Relaxed crystal structures

La8Bi7O28(AsO4) (P2), relaxed in r2SCAN:
{"group": "P2", "cell": {"a": 7.525, "b": 11.671, "c": 10.66, "beta": 130.79}, "sites": [["As", "1a", 0, 0.6189, 0], ["Bi", "1b", 0, 0.609, 0.5], ["Bi", "1c", 0.5, 0.0993, 0], ["Bi", "1d", 0.5, 0.1018, 0.5], ["Bi", "2e", -0.0113, 0.3989, 0.2428], ["Bi", "2e", 0.5086, 0.8976, 0.2539], ["La", "1a", 0, 0.1357, 0], ["La", "1b", 0, 0.1371, 0.5], ["La", "1c", 0.5, 0.6299, 0], ["La", "1d", 0.5, 0.6365, 0.5], ["La", "2e", 0.0021, 0.8634, 0.2465], ["La", "2e", 0.4976, 0.3664, 0.2478], ["O", "2e", 0.16, 0.2919, 0.2036], ["O", "2e", 0.1619, 0.2886, 0.7037], ["O", "2e", 0.847, 0.7019, 0.0325], ["O", "2e", 0.8346, 0.7155, 0.5434], ["O", "2e", 0.6668, 0.785, 0.2084], ["O", "2e", 0.6557, 0.7891, 0.7017], ["O", "2e", 0.3375, 0.2076, 0.0443], ["O", "2e", 0.3387, 0.2118, 0.544], ["O", "2e", 0.2844, 0.4592, 0.9822], ["O", "2e", 0.2456, 0.4735, 0.4697], ["O", "2e", 0.8109, 0.5413, 0.8185], ["O", "2e", 0.7651, 0.531, 0.2776], ["O", "2e", 0.735, 0.9663, 0.9795], ["O", "2e", 0.7411, 0.9709, 0.4846], ["O", "2e", 0.2627, 0.0259, 0.7687], ["O", "2e", 0.2641, 0.0287, 0.2685]]}

NaLa7Bi7IO32 (P2), relaxed in r2SCAN:
{"group": "P2", "cell": {"a": 7.441, "b": 11.542, "c": 10.596, "beta": 129.01}, "sites": [["I", "1a", 0, 0.5838, 0], ["Bi", "1b", 0, 0.5991, 0.5], ["Bi", "1c", 0.5, 0.0957, 0], ["Bi", "1d", 0.5, 0.0971, 0.5], ["Bi", "2e", 0.0077, 0.3993, 0.2604], ["Bi", "2e", 0.507, 0.9024, 0.2548], ["La", "1a", 0, 0.1383, 0], ["La", "1b", 0, 0.1333, 0.5], ["Na", "1c", 0.5, 0.6497, 0], ["La", "1d", 0.5, 0.6428, 0.5], ["La", "2e", -0.0096, 0.857, 0.2419], ["La", "2e", 0.5019, 0.3626, 0.2501], ["O", "2e", 0.1734, 0.288, 0.2175], ["O", "2e", 0.1618, 0.2838, 0.7063], ["O", "2e", 0.857, 0.69, 0.0368], ["O", "2e", 0.8407, 0.7122, 0.5451], ["O", "2e", 0.6691, 0.7872, 0.2157], ["O", "2e", 0.6605, 0.7922, 0.7018], ["O", "2e", 0.3361, 0.2142, 0.0393], ["O", "2e", 0.3379, 0.2131, 0.5437], ["O", "2e", 0.1779, 0.4624, 0.98], ["O", "2e", 0.2523, 0.4721, 0.4867], ["O", "2e", 0.7623, 0.5446, 0.7796], ["O", "2e", 0.7859, 0.5217, 0.2693], ["O", "2e", 0.7296, 0.9685, 0.9832], ["O", "2e", 0.7367, 0.9707, 0.4909], ["O", "2e", 0.2686, 0.03, 0.7658], ["O", "2e", 0.2732, 0.0319, 0.2637]]}

La8Bi7IO32 (P1), relaxed in r2SCAN:
{"group": "P1", "cell": {"a": 7.455, "b": 11.622, "c": 10.72, "alpha": 89.78, "beta": 129.63, "gamma": 89.99}, "sites": [["I", "1a", -0.0025, 0.5828, 0.0012], ["Bi", "1a", 0.0043, 0.5975, 0.5008], ["Bi", "1a", 0.5054, 0.0977, 0.0006], ["Bi", "1a", 0.4851, 0.1016, 0.4944], ["Bi", "1a", 0.0262, 0.3762, 0.2723], ["Bi", "1a", 0.9936, 0.3995, 0.7429], ["Bi", "1a", 0.5051, 0.9041, 0.2518], ["Bi", "1a", 0.4924, 0.905, 0.747], ["La", "1a", 0.0035, 0.1364, -0.0036], ["La", "1a", -0.0083, 0.134, 0.4997], ["La", "1a", 0.5087, 0.6346, 0.0113], ["La", "1a", 0.4945, 0.6416, 0.4982], ["La", "1a", 0.0033, 0.8628, 0.249], ["La", "1a", -0.0033, 0.8601, 0.749], ["La", "1a", 0.5037, 0.3579, 0.2527], ["La", "1a", 0.5, 0.3668, 0.7524], ["O", "1a", 0.1811, 0.2697, 0.2025], ["O", "1a", 0.8255, 0.292, 0.7859], ["O", "1a", 0.1583, 0.2884, 0.7006], ["O", "1a", 0.811, 0.268, 0.2858], ["O", "1a", 0.8564, 0.6964, 0.0343], ["O", "1a", 0.1462, 0.6919, 0.9677], ["O", "1a", 0.8473, 0.7106, 0.5491], ["O", "1a", 0.1492, 0.7205, 0.4514], ["O", "1a", 0.6504, 0.788, 0.1952], ["O", "1a", 0.3484, 0.7853, 0.8016], ["O", "1a", 0.6529, 0.795, 0.6995], ["O", "1a", 0.3455, 0.7927, 0.2986], ["O", "1a", 0.3273, 0.2136, 0.0244], ["O", "1a", 0.6635, 0.213, 0.9562], ["O", "1a", 0.317, 0.2241, 0.5246], ["O", "1a", 0.6672, 0.2112, 0.4673], ["O", "1a", 0.1881, 0.466, 0.9844], ["O", "1a", 0.8061, 0.476, 0.0116], ["O", "1a", 0.2556, 0.492, 0.5182], ["O", "1a", 0.7447, 0.4693, 0.5176], ["O", "1a", 0.7728, 0.5512, 0.7784], ["O", "1a", 0.2412, 0.5501, 0.2186], ["O", "1a", 0.7475, 0.533, 0.2694], ["O", "1a", 0.2172, 0.527, 0.7493], ["O", "1a", 0.7356, 0.9687, 0.9831], ["O", "1a", 0.2625, 0.967, 0.0144], ["O", "1a", 0.7431, 0.9676, 0.4867], ["O", "1a", 0.2564, 0.9754, 0.5109], ["O", "1a", 0.272, 0.0265, 0.7679], ["O", "1a", 0.7285, 0.0246, 0.2318], ["O", "1a", 0.2727, 0.027, 0.2661], ["O", "1a", 0.7168, 0.033, 0.7268]]}

La8Bi7IO32 (P1), relaxed in HSE06:
{"group": "P1", "cell": {"a": 7.48, "b": 11.669, "c": 10.703, "alpha": 89.75, "beta": 130.45, "gamma": 90}, "sites": [["I", "1a", -0.0043, 0.5816, 0.002], ["Bi", "1a", 0.0135, 0.6017, 0.5026], ["Bi", "1a", 0.5048, 0.1035, -0.0001], ["Bi", "1a", 0.479, 0.1081, 0.494], ["Bi", "1a", 0.0277, 0.373, 0.2741], ["Bi", "1a", 0.9888, 0.3968, 0.7408], ["Bi", "1a", 0.5068, 0.9009, 0.2504], ["Bi", "1a", 0.4934, 0.9023, 0.747], ["La", "1a", 0.0025, 0.1345, -0.0049], ["La", "1a", -0.0115, 0.1326, 0.4986], ["La", "1a", 0.5075, 0.6346, 0.0123], ["La", "1a", 0.4974, 0.6405, 0.4983], ["La", "1a", 0.0059, 0.8644, 0.2479], ["La", "1a", -0.0045, 0.862, 0.7465], ["La", "1a", 0.5025, 0.3583, 0.2545], ["La", "1a", 0.5005, 0.3697, 0.7533], ["O", "1a", 0.1821, 0.2676, 0.2062], ["O", "1a", 0.8228, 0.2926, 0.7861], ["O", "1a", 0.1566, 0.29, 0.7005], ["O", "1a", 0.806, 0.2686, 0.2829], ["O", "1a", 0.8583, 0.6931, 0.0377], ["O", "1a", 0.1457, 0.6881, 0.9696], ["O", "1a", 0.8513, 0.7053, 0.5517], ["O", "1a", 0.1522, 0.7227, 0.4515], ["O", "1a", 0.65, 0.7893, 0.1913], ["O", "1a", 0.3484, 0.786, 0.8002], ["O", "1a", 0.6537, 0.7981, 0.6975], ["O", "1a", 0.3483, 0.794, 0.299], ["O", "1a", 0.323, 0.2125, 0.023], ["O", "1a", 0.6633, 0.212, 0.954], ["O", "1a", 0.3122, 0.2261, 0.5242], ["O", "1a", 0.6667, 0.2071, 0.4651], ["O", "1a", 0.1789, 0.4648, 0.9806], ["O", "1a", 0.8083, 0.4749, 0.0145], ["O", "1a", 0.2579, 0.4963, 0.5209], ["O", "1a", 0.7205, 0.4622, 0.5194], ["O", "1a", 0.7631, 0.5533, 0.78], ["O", "1a", 0.2436, 0.5476, 0.2196], ["O", "1a", 0.7476, 0.5341, 0.2758], ["O", "1a", 0.2082, 0.5253, 0.7457], ["O", "1a", 0.7449, 0.9669, 0.9767], ["O", "1a", 0.2564, 0.965, 0.0184], ["O", "1a", 0.7655, 0.9599, 0.4805], ["O", "1a", 0.2583, 0.9776, 0.5171], ["O", "1a", 0.2761, 0.0266, 0.7749], ["O", "1a", 0.7285, 0.0252, 0.2224], ["O", "1a", 0.2791, 0.0265, 0.2744], ["O", "1a", 0.7231, 0.0348, 0.7176]]}

CaLa7Bi7TeO32 (P2), relaxed in r2SCAN:
{"group": "P2", "cell": {"a": 7.395, "b": 11.518, "c": 10.576, "beta": 128.72}, "sites": [["Te", "1a", 0, 0.5878, 0], ["Bi", "1b", 0, 0.5961, 0.5], ["Bi", "1c", 0.5, 0.0949, 0], ["Bi", "1d", 0.5, 0.0945, 0.5], ["Bi", "2e", -0.0003, 0.4053, 0.2513], ["Bi", "2e", 0.5062, 0.9022, 0.2524], ["La", "1a", 0, 0.1389, 0], ["La", "1b", 0, 0.1367, 0.5], ["Ca", "1c", 0.5, 0.644, 0], ["La", "1d", 0.5, 0.6408, 0.5], ["La", "2e", -0.0049, 0.8568, 0.2431], ["La", "2e", 0.501, 0.3622, 0.2508], ["O", "2e", 0.1657, 0.2892, 0.2124], ["O", "2e", 0.1604, 0.2876, 0.7066], ["O", "2e", 0.8472, 0.6969, 0.0347], ["O", "2e", 0.84, 0.7135, 0.5422], ["O", "2e", 0.6586, 0.7853, 0.2033], ["O", "2e", 0.6574, 0.7894, 0.7027], ["O", "2e", 0.3387, 0.2137, 0.0414], ["O", "2e", 0.3409, 0.2121, 0.5449], ["O", "2e", 0.2012, 0.4682, 0.988], ["O", "2e", 0.2363, 0.4726, 0.4862], ["O", "2e", 0.7743, 0.5402, 0.7746], ["O", "2e", 0.7733, 0.5288, 0.2598], ["O", "2e", 0.7296, 0.9691, 0.9842], ["O", "2e", 0.7346, 0.9692, 0.4886], ["O", "2e", 0.2681, 0.029, 0.7645], ["O", "2e", 0.2708, 0.0298, 0.2634]]}

La8Bi7IO32 (P1), relaxed in r2SCAN:
{"group": "P1", "cell": {"a": 5.787, "b": 6.903, "c": 21.546, "alpha": 110.43, "beta": 83.5, "gamma": 68.15}, "sites": [["I", "1a", 0.4029, 0.1782, 0.1447], ["Bi", "1a", 0.6059, 0.7814, 0.2283], ["Bi", "1a", 0.4109, 0.1829, 0.3998], ["Bi", "1a", 0.6006, 0.801, 0.4762], ["Bi", "1a", 0.4086, 0.1877, 0.6483], ["Bi", "1a", 0.596, 0.8072, 0.7253], ["Bi", "1a", 0.3997, 0.1985, 0.8972], ["Bi", "1a", 0.5826, 0.8091, 0.9724], ["La", "1a", 0.8565, 0.2896, 0.0341], ["La", "1a", 0.8609, 0.2682, 0.2882], ["La", "1a", 0.8681, 0.2708, 0.5348], ["La", "1a", 0.8627, 0.2756, 0.7825], ["La", "1a", 0.1161, 0.729, 0.0891], ["La", "1a", 0.1474, 0.722, 0.3434], ["La", "1a", 0.1444, 0.7167, 0.5898], ["La", "1a", 0.1363, 0.7248, 0.8389], ["O", "1a", 0.1496, 0.4056, 0.2245], ["O", "1a", 0.1379, 0.4157, 0.4916], ["O", "1a", 0.1341, 0.4204, 0.7398], ["O", "1a", 0.1159, 0.4333, 0.986], ["O", "1a", 0.4495, 0.4005, 0.1214], ["O", "1a", 0.4483, 0.4178, 0.3688], ["O", "1a", 0.4527, 0.422, 0.6179], ["O", "1a", 0.447, 0.4289, 0.8655], ["O", "1a", 0.8871, 0.569, 0.125], ["O", "1a", 0.8776, 0.5708, 0.3854], ["O", "1a", 0.8765, 0.5732, 0.6365], ["O", "1a", 0.8667, 0.5797, 0.8841], ["O", "1a", 0.5675, 0.5634, 0.2721], ["O", "1a", 0.5609, 0.571, 0.5098], ["O", "1a", 0.5535, 0.5805, 0.7602], ["O", "1a", 0.5314, 0.587, 0.0084], ["O", "1a", 0.7269, 0.9458, 0.0555], ["O", "1a", 0.7758, 0.9455, 0.3056], ["O", "1a", 0.7611, 0.9364, 0.5542], ["O", "1a", 0.7548, 0.9461, 0.8033], ["O", "1a", 0.3034, 0.9689, 0.1661], ["O", "1a", 0.2947, 0.9327, 0.4372], ["O", "1a", 0.2964, 0.9386, 0.6844], ["O", "1a", 0.2726, 0.9463, 0.9362], ["O", "1a", 0.682, 0.1001, 0.1817], ["O", "1a", 0.6983, 0.0518, 0.4461], ["O", "1a", 0.7011, 0.0566, 0.6929], ["O", "1a", 0.6828, 0.0631, 0.9437], ["O", "1a", 0.2131, 0.0658, 0.3329], ["O", "1a", 0.2372, 0.0552, 0.5752], ["O", "1a", 0.2323, 0.0607, 0.8238], ["O", "1a", 0.2376, 0.1022, 0.073]]}

La8Bi7IO32 (P1), no spin, relaxed in r2SCAN:
{"group": "P1", "cell": {"a": 5.698, "b": 11.662, "c": 10.758, "alpha": 90.27, "beta": 86.88, "gamma": 90.08}, "sites": [["I", "1a", 0.0125, 0.5839, 0.0034], ["Bi", "1a", 0.0152, 0.6109, 0.4883], ["Bi", "1a", 0.4781, 0.0907, 0.75], ["Bi", "1a", 0.5013, 0.1514, 0.253], ["Bi", "1a", 0.0152, 0.36, 0.2641], ["Bi", "1a", 0.9768, 0.4016, 0.7449], ["Bi", "1a", 0.5253, 0.9079, 0.0072], ["Bi", "1a", 0.4802, 0.8879, 0.4821], ["La", "1a", 0.0289, 0.1335, 0.9925], ["La", "1a", 0.9528, 0.1229, 0.5086], ["La", "1a", 0.4941, 0.6421, 0.7537], ["La", "1a", 0.516, 0.6308, 0.2511], ["La", "1a", 0.0196, 0.8688, 0.2418], ["La", "1a", -0.0135, 0.8632, 0.7515], ["La", "1a", 0.5207, 0.3655, -0.0135], ["La", "1a", 0.4752, 0.3679, 0.5143], ["O", "1a", 0.2648, 0.2711, 0.1338], ["O", "1a", 0.851, 0.2893, 0.8742], ["O", "1a", 0.1056, 0.2967, 0.6088], ["O", "1a", 0.7234, 0.2581, 0.3694], ["O", "1a", 0.8819, 0.6907, 0.1138], ["O", "1a", 0.1463, 0.6958, 0.9], ["O", "1a", 0.8332, 0.7051, 0.623], ["O", "1a", 0.1893, 0.7209, 0.3704], ["O", "1a", 0.648, 0.7953, 0.872], ["O", "1a", 0.3216, 0.7834, 0.6168], ["O", "1a", 0.6878, 0.7816, 0.3733], ["O", "1a", 0.3841, 0.798, 0.1379], ["O", "1a", 0.3462, 0.2161, 0.8675], ["O", "1a", 0.619, 0.202, 0.6234], ["O", "1a", 0.2447, 0.2226, 0.3741], ["O", "1a", 0.7347, 0.2235, 0.1236], ["O", "1a", 0.1919, 0.472, 0.8834], ["O", "1a", 0.845, 0.4701, 0.1019], ["O", "1a", 0.2443, 0.49, 0.378], ["O", "1a", 0.6656, 0.4569, 0.6846], ["O", "1a", 0.7691, 0.5543, 0.897], ["O", "1a", 0.2789, 0.5491, 0.0899], ["O", "1a", 0.7475, 0.5257, 0.4086], ["O", "1a", 0.1842, 0.5285, 0.6347], ["O", "1a", 0.6869, 0.9633, 0.6147], ["O", "1a", 0.2706, 0.967, 0.8915], ["O", "1a", 0.824, 0.9606, 0.0852], ["O", "1a", 0.1942, 0.963, 0.412], ["O", "1a", 0.1914, 0.0352, 0.6623], ["O", "1a", 0.7358, 0.0319, 0.8602], ["O", "1a", 0.3266, 0.035, 0.1375], ["O", "1a", 0.6731, 0.0222, 0.3562]]}

La8Bi7IO32 (P1), no spin, relaxed in r2SCAN:
{"group": "P1", "cell": {"a": 6.889, "b": 13.819, "c": 10.751, "alpha": 69.48, "beta": 109.79, "gamma": 65.4}, "sites": [["I", "1a", 0.5735, 0.2937, -0.0031], ["Bi", "1a", 0.6037, 0.2972, 0.5042], ["Bi", "1a", 0.6005, 0.7975, -0.0001], ["Bi", "1a", 0.5892, 0.8052, 0.4941], ["Bi", "1a", 0.415, 0.1759, 0.2765], ["Bi", "1a", 0.3847, 0.2021, 0.7398], ["Bi", "1a", 0.4061, 0.7013, 0.2502], ["Bi", "1a", 0.4074, 0.7047, 0.7488], ["La", "1a", 0.14, 0.0658, 0.0022], ["La", "1a", 0.1249, 0.0752, 0.4956], ["La", "1a", 0.1443, 0.5644, 0.006], ["La", "1a", 0.1403, 0.57, 0.5003], ["La", "1a", 0.8737, 0.4293, 0.255], ["La", "1a", 0.8549, 0.4365, 0.745], ["La", "1a", 0.8541, 0.9307, 0.247], ["La", "1a", 0.8705, 0.928, 0.7545], ["O", "1a", 0.4441, 0.0487, 0.1989], ["O", "1a", 0.1129, 0.2299, 0.7884], ["O", "1a", 0.4468, 0.0603, 0.7058], ["O", "1a", 0.1073, 0.2291, 0.3027], ["O", "1a", 0.5481, 0.4186, 0.0324], ["O", "1a", 0.8305, 0.2754, 0.963], ["O", "1a", 0.5556, 0.4352, 0.5484], ["O", "1a", 0.8772, 0.2817, 0.4615], ["O", "1a", 0.4471, 0.5686, 0.1981], ["O", "1a", 0.1398, 0.7201, 0.7991], ["O", "1a", 0.4508, 0.5719, 0.6976], ["O", "1a", 0.1238, 0.7247, 0.2882], ["O", "1a", 0.5482, 0.9409, 0.0309], ["O", "1a", 0.876, 0.772, 0.9562], ["O", "1a", 0.5485, 0.9489, 0.5259], ["O", "1a", 0.875, 0.7752, 0.4587], ["O", "1a", 0.6432, 0.1421, 0.9774], ["O", "1a", 0.2765, 0.3327, 0.0092], ["O", "1a", 0.7485, 0.1161, 0.5206], ["O", "1a", 0.2136, 0.3631, 0.5188], ["O", "1a", 0.3104, 0.3939, 0.7748], ["O", "1a", 0.7903, 0.1503, 0.2136], ["O", "1a", 0.2858, 0.3946, 0.273], ["O", "1a", 0.734, 0.1576, 0.7436], ["O", "1a", 0.7145, 0.6119, 0.9858], ["O", "1a", 0.2354, 0.8555, 0.014], ["O", "1a", 0.7057, 0.6178, 0.4857], ["O", "1a", 0.235, 0.8581, 0.511], ["O", "1a", 0.3088, 0.875, 0.768], ["O", "1a", 0.7572, 0.6531, 0.2339], ["O", "1a", 0.296, 0.877, 0.2641], ["O", "1a", 0.7595, 0.6559, 0.7313]]}

La7NdBi7IO32 (P1), relaxed in r2SCAN:
{"group": "P1", "cell": {"a": 7.461, "b": 11.611, "c": 10.722, "alpha": 89.57, "beta": 129.98, "gamma": 90.19}, "sites": [["I", "1a", -0.0043, 0.5826, 0.0005], ["Bi", "1a", 0.0047, 0.5974, 0.5008], ["Bi", "1a", 0.5039, 0.0997, 0.0007], ["Bi", "1a", 0.4771, 0.107, 0.4922], ["Bi", "1a", 0.0254, 0.3732, 0.2738], ["Bi", "1a", 0.9936, 0.3952, 0.7425], ["Bi", "1a", 0.5117, 0.9039, 0.2543], ["Bi", "1a", 0.4909, 0.9065, 0.7451], ["La", "1a", 0.0029, 0.1357, -0.0034], ["Nd", "1a", -0.0108, 0.1316, 0.4995], ["La", "1a", 0.5083, 0.6345, 0.0105], ["La", "1a", 0.4945, 0.6408, 0.4979], ["La", "1a", 0.0048, 0.8634, 0.2486], ["La", "1a", -0.0033, 0.8611, 0.7478], ["La", "1a", 0.5039, 0.3578, 0.2538], ["La", "1a", 0.4988, 0.3678, 0.7537], ["O", "1a", 0.1895, 0.2638, 0.2126], ["O", "1a", 0.821, 0.2906, 0.7852], ["O", "1a", 0.1563, 0.2852, 0.6985], ["O", "1a", 0.8107, 0.2674, 0.2899], ["O", "1a", 0.8577, 0.6964, 0.035], ["O", "1a", 0.1453, 0.6909, 0.9665], ["O", "1a", 0.8481, 0.7088, 0.5499], ["O", "1a", 0.1499, 0.7205, 0.4516], ["O", "1a", 0.6516, 0.7884, 0.1938], ["O", "1a", 0.3481, 0.7864, 0.8006], ["O", "1a", 0.6503, 0.7969, 0.6968], ["O", "1a", 0.3482, 0.7928, 0.2987], ["O", "1a", 0.3236, 0.216, 0.0219], ["O", "1a", 0.6682, 0.215, 0.961], ["O", "1a", 0.3084, 0.2253, 0.5244], ["O", "1a", 0.6747, 0.2096, 0.4724], ["O", "1a", 0.1834, 0.4644, 0.9825], ["O", "1a", 0.8057, 0.4758, 0.0126], ["O", "1a", 0.2519, 0.4909, 0.5155], ["O", "1a", 0.7418, 0.4675, 0.5186], ["O", "1a", 0.7661, 0.552, 0.7777], ["O", "1a", 0.2428, 0.5488, 0.2185], ["O", "1a", 0.7453, 0.5323, 0.2693], ["O", "1a", 0.2184, 0.5243, 0.7493], ["O", "1a", 0.7376, 0.9696, 0.982], ["O", "1a", 0.2656, 0.9686, 0.0153], ["O", "1a", 0.7629, 0.9653, 0.4881], ["O", "1a", 0.2486, 0.9791, 0.5086], ["O", "1a", 0.2719, 0.0293, 0.7667], ["O", "1a", 0.7328, 0.027, 0.2324], ["O", "1a", 0.2813, 0.0253, 0.269], ["O", "1a", 0.7128, 0.0339, 0.7227]]}

La7YBi7IO32 (P1), relaxed in r2SCAN:
{"group": "P1", "cell": {"a": 7.479, "b": 11.587, "c": 10.713, "alpha": 88.77, "beta": 130.65, "gamma": 90.65}, "sites": [["I", "1a", -0.0054, 0.5821, 0.0011], ["Bi", "1a", 0.004, 0.5969, 0.5008], ["Bi", "1a", 0.4955, 0.1031, -0.0019], ["Bi", "1a", 0.451, 0.1206, 0.4772], ["Bi", "1a", 0.0262, 0.368, 0.282], ["Bi", "1a", 0.9978, 0.3873, 0.7456], ["Bi", "1a", 0.52, 0.9039, 0.2572], ["Bi", "1a", 0.4882, 0.9116, 0.7378], ["La", "1a", -0.0031, 0.132, -0.0063], ["Y", "1a", -0.0143, 0.1301, 0.501], ["La", "1a", 0.5089, 0.6361, 0.0083], ["La", "1a", 0.4945, 0.6399, 0.4979], ["La", "1a", 0.0067, 0.8654, 0.2475], ["La", "1a", -0.0035, 0.8629, 0.7453], ["La", "1a", 0.5059, 0.3571, 0.2593], ["La", "1a", 0.5003, 0.3694, 0.7591], ["O", "1a", 0.2156, 0.2444, 0.2464], ["O", "1a", 0.8157, 0.2889, 0.7873], ["O", "1a", 0.1595, 0.2792, 0.7019], ["O", "1a", 0.8144, 0.2674, 0.3045], ["O", "1a", 0.8623, 0.6965, 0.0374], ["O", "1a", 0.1448, 0.6885, 0.9645], ["O", "1a", 0.8485, 0.7059, 0.5503], ["O", "1a", 0.1499, 0.7193, 0.4508], ["O", "1a", 0.6513, 0.7896, 0.1905], ["O", "1a", 0.3487, 0.7903, 0.7974], ["O", "1a", 0.6449, 0.8008, 0.6898], ["O", "1a", 0.3504, 0.791, 0.2959], ["O", "1a", 0.318, 0.2201, 0.0216], ["O", "1a", 0.6815, 0.218, 0.9755], ["O", "1a", 0.2977, 0.2279, 0.5326], ["O", "1a", 0.6932, 0.205, 0.4835], ["O", "1a", 0.1761, 0.4607, 0.982], ["O", "1a", 0.8082, 0.4758, 0.0174], ["O", "1a", 0.2431, 0.4877, 0.5105], ["O", "1a", 0.7396, 0.4641, 0.5227], ["O", "1a", 0.7552, 0.5538, 0.7779], ["O", "1a", 0.2481, 0.5452, 0.2207], ["O", "1a", 0.7433, 0.5288, 0.2692], ["O", "1a", 0.2218, 0.5207, 0.7507], ["O", "1a", 0.7407, 0.9709, 0.9788], ["O", "1a", 0.2654, 0.9718, 0.0124], ["O", "1a", 0.7942, 0.961, 0.4896], ["O", "1a", 0.2302, 0.9869, 0.4993], ["O", "1a", 0.2701, 0.0351, 0.7622], ["O", "1a", 0.7343, 0.0315, 0.2317], ["O", "1a", 0.2945, 0.0194, 0.2709], ["O", "1a", 0.6975, 0.038, 0.7112]]}

La7TbBi7IO32 (P1), relaxed in r2SCAN:
{"group": "P1", "cell": {"a": 7.481, "b": 11.592, "c": 10.714, "alpha": 88.75, "beta": 130.64, "gamma": 90.67}, "sites": [["I", "1a", -0.0053, 0.582, 0.0011], ["Bi", "1a", 0.004, 0.5969, 0.5008], ["Bi", "1a", 0.4955, 0.1032, -0.0018], ["Bi", "1a", 0.4506, 0.1205, 0.4769], ["Bi", "1a", 0.0267, 0.3684, 0.2819], ["Bi", "1a", 0.9976, 0.3875, 0.7455], ["Bi", "1a", 0.5195, 0.9037, 0.2569], ["Bi", "1a", 0.4889, 0.9115, 0.7381], ["La", "1a", -0.0033, 0.1319, -0.0066], ["Tb", "1a", -0.0143, 0.13, 0.5008], ["La", "1a", 0.5089, 0.6361, 0.0083], ["La", "1a", 0.4945, 0.64, 0.498], ["La", "1a", 0.0067, 0.8653, 0.2474], ["La", "1a", -0.0032, 0.8627, 0.7453], ["La", "1a", 0.5057, 0.3573, 0.259], ["La", "1a", 0.5002, 0.3693, 0.7591], ["O", "1a", 0.2147, 0.2444, 0.2457], ["O", "1a", 0.8158, 0.2891, 0.7873], ["O", "1a", 0.159, 0.2793, 0.7016], ["O", "1a", 0.8131, 0.268, 0.3027], ["O", "1a", 0.8622, 0.6962, 0.0373], ["O", "1a", 0.1448, 0.6885, 0.9645], ["O", "1a", 0.8486, 0.7058, 0.5504], ["O", "1a", 0.1498, 0.7192, 0.4507], ["O", "1a", 0.651, 0.7896, 0.1903], ["O", "1a", 0.3489, 0.7902, 0.7973], ["O", "1a", 0.6453, 0.8008, 0.6898], ["O", "1a", 0.35, 0.7908, 0.2957], ["O", "1a", 0.3177, 0.2201, 0.0214], ["O", "1a", 0.6808, 0.2177, 0.9746], ["O", "1a", 0.298, 0.2281, 0.5324], ["O", "1a", 0.6921, 0.2054, 0.483], ["O", "1a", 0.1762, 0.4608, 0.982], ["O", "1a", 0.8086, 0.4754, 0.0174], ["O", "1a", 0.2435, 0.488, 0.5109], ["O", "1a", 0.7397, 0.4642, 0.5225], ["O", "1a", 0.7554, 0.5538, 0.7779], ["O", "1a", 0.2482, 0.5453, 0.2207], ["O", "1a", 0.7434, 0.529, 0.2692], ["O", "1a", 0.2218, 0.5207, 0.7508], ["O", "1a", 0.742, 0.9704, 0.9789], ["O", "1a", 0.2655, 0.9717, 0.0124], ["O", "1a", 0.7935, 0.9605, 0.4893], ["O", "1a", 0.2307, 0.9866, 0.4994], ["O", "1a", 0.2712, 0.0348, 0.7629], ["O", "1a", 0.7344, 0.0316, 0.2316], ["O", "1a", 0.2944, 0.0193, 0.2708], ["O", "1a", 0.6974, 0.0381, 0.7108]]}

La7YBi7IO32 (P1), no spin, relaxed in r2SCAN:
{"group": "P1", "cell": {"a": 7.497, "b": 12.884, "c": 10.738, "alpha": 64.08, "beta": 131, "gamma": 106.49}, "sites": [["I", "1a", -0.0095, 0.5824, 0.7083], ["Bi", "1a", 0.0129, 0.5989, 0.2051], ["Bi", "1a", 0.4957, 0.109, 0.9467], ["Bi", "1a", 0.4481, 0.1189, 0.4153], ["Bi", "1a", 0.0274, 0.3669, 0.1002], ["Bi", "1a", 0.9978, 0.385, 0.554], ["Bi", "1a", 0.5087, 0.8995, 0.3021], ["Bi", "1a", 0.4997, 0.9136, 0.7854], ["La", "1a", -0.0032, 0.132, 0.9291], ["Y", "1a", -0.015, 0.1283, 0.4343], ["La", "1a", 0.5089, 0.634, 0.6955], ["La", "1a", 0.4941, 0.6409, 0.1731], ["La", "1a", 0, 0.8609, 0.3165], ["La", "1a", 0.0023, 0.8697, 0.8107], ["La", "1a", 0.507, 0.3587, 0.0834], ["La", "1a", 0.501, 0.3696, 0.5738], ["O", "1a", 0.218, 0.2409, 0.1286], ["O", "1a", 0.8136, 0.287, 0.6427], ["O", "1a", 0.1569, 0.2799, 0.5583], ["O", "1a", 0.8126, 0.269, 0.1701], ["O", "1a", 0.8593, 0.6951, 0.6901], ["O", "1a", 0.1405, 0.6889, 0.6184], ["O", "1a", 0.8479, 0.7066, 0.1933], ["O", "1a", 0.1472, 0.7197, 0.0857], ["O", "1a", 0.6519, 0.7956, 0.2907], ["O", "1a", 0.343, 0.8012, 0.8909], ["O", "1a", 0.6349, 0.7966, 0.7824], ["O", "1a", 0.3514, 0.7772, 0.4061], ["O", "1a", 0.3142, 0.2265, 0.9058], ["O", "1a", 0.6852, 0.2204, 0.868], ["O", "1a", 0.2971, 0.2259, 0.4191], ["O", "1a", 0.693, 0.2007, 0.3817], ["O", "1a", 0.173, 0.4614, 0.7505], ["O", "1a", 0.8106, 0.474, 0.7824], ["O", "1a", 0.2456, 0.4887, 0.2659], ["O", "1a", 0.7298, 0.4614, 0.2945], ["O", "1a", 0.748, 0.5538, 0.5], ["O", "1a", 0.2495, 0.5472, 0.9462], ["O", "1a", 0.747, 0.5286, 0.0106], ["O", "1a", 0.2202, 0.5194, 0.491], ["O", "1a", 0.7611, 0.9687, 0.9983], ["O", "1a", 0.2655, 0.979, 0.0231], ["O", "1a", 0.7885, 0.9573, 0.5033], ["O", "1a", 0.2325, 0.9843, 0.5093], ["O", "1a", 0.2808, 0.0404, 0.7459], ["O", "1a", 0.739, 0.0334, 0.2131], ["O", "1a", 0.2903, 0.012, 0.266], ["O", "1a", 0.7017, 0.036, 0.6918]]}
